Relaxed point defects in Ba4Ta2O9 (P63/m)

Each is one defect in a periodic cell, named by the atoms that it adds and removes. Nearby atoms may have rearranged, and its site needn't be the most stable one. Unless it was free, the lattice is the bulk crystal's, which may come from another functional.

One interstitial O atom (Ba24O55Ta12), relaxed in r2SCAN with the lattice free:
91
Lattice="-9.1502 -5.297 0.0096 9.1435 -5.2854 0.0007 -0.0082 -0.0162 16.5013" pbc="T T T"
Ba -0.004 -0.03 0.04
O 0.445 -1.968 1.714
O 1.444 -9.353 1.796
O -2.659 -7.21 1.819
O 3.472 -7.22 1.763
O 1.186 -4.802 1.751
O -4.853 -4.748 1.792
O 7.303 -4.749 1.812
O -1.636 -4.02 1.774
O 4.454 -4.015 1.804
Ba -0.011 -7.144 2.118
Ba -3.038 -1.809 2.196
Ba 3.06 -1.774 2.195
Ta -6.073 -3.566 2.627
Ta 0.011 -3.589 2.598
Ta 6.088 -3.562 2.647
O -1.583 -8.366 4.136
O 1.894 -7.844 4.106
Ba -3.037 -5.335 4.094
Ba 3.042 -5.331 4.104
O -6.374 -5.092 4.136
O -0.301 -5.078 4.102
O 5.782 -5.076 4.136
O -4.623 -3.071 4.12
O 1.471 -3.067 4.077
O -1.15 -2.538 4.096
Ba 0.012 -0.034 4.133
O -4.206 -7.836 4.159
Ta -6.093 -3.577 5.616
Ta 6.113 -3.561 5.631
Ta 0.005 -3.548 5.584
Ba 0.023 -7.074 6
Ba -3.055 -1.806 6.037
Ba 3.068 -1.8 6.046
O 3.461 -7.206 6.442
O 1.23 -4.729 6.415
O 0.437 -1.905 6.422
O 1.415 -9.306 6.456
O -2.586 -7.231 6.495
O 7.312 -4.772 6.453
O -4.885 -4.742 6.489
O -1.61 -4.006 6.456
O 4.489 -3.996 6.496
Ba 3.034 -5.32 8.221
Ba 0.001 -0.039 8.228
Ba -3.015 -5.33 8.253
O 1.542 -6.702 9.896
O -4.541 -6.599 9.981
O 4.918 -5.907 9.962
O -3.406 -3.442 10.049
O 2.563 -3.404 9.971
O -0.503 -8.796 10.104
O -7.348 -5.852 10.074
O -1.37 -1.367 10.056
O -1.288 -5.979 10.16
Ba -6.039 -3.566 10.423
Ba 6.039 -3.514 10.418
Ba -0.038 -3.625 10.476
Ta 3.005 -1.79 10.849
Ta 0.019 -7.164 10.89
Ta -3.031 -1.768 10.868
O 1.185 -8.078 12.317
O 4.631 -7.589 12.336
O 6.373 -5.55 12.325
O 4.213 -2.806 12.295
Ba -0.013 -0.053 12.251
O -5.809 -5.571 12.389
O 0.342 -5.582 12.372
Ba -3.05 -5.303 12.391
Ba 3.061 -5.312 12.431
O -1.885 -2.789 12.424
O 1.584 -2.293 12.353
O -1.449 -7.598 12.522
Ta -6.043 -7.088 13.848
Ta -0.046 -6.903 13.871
Ta -3.102 -1.826 13.862
Ba 2.946 -8.848 14.283
Ba 6.105 -3.636 14.28
Ba 0.057 -3.362 14.349
O -0.037 -8.874 14.556
O 4.796 -5.898 14.619
O -1.181 -5.569 14.592
O 2.728 -3.469 14.639
O -4.396 -6.662 14.662
O 1.626 -6.565 14.672
O -1.523 -1.253 14.749
O -7.279 -5.996 14.773
O -3.564 -3.41 14.755
O -0.784 -8.058 15.547
Ba -3.017 -5.359 16.474
Ba 3.051 -5.324 16.494
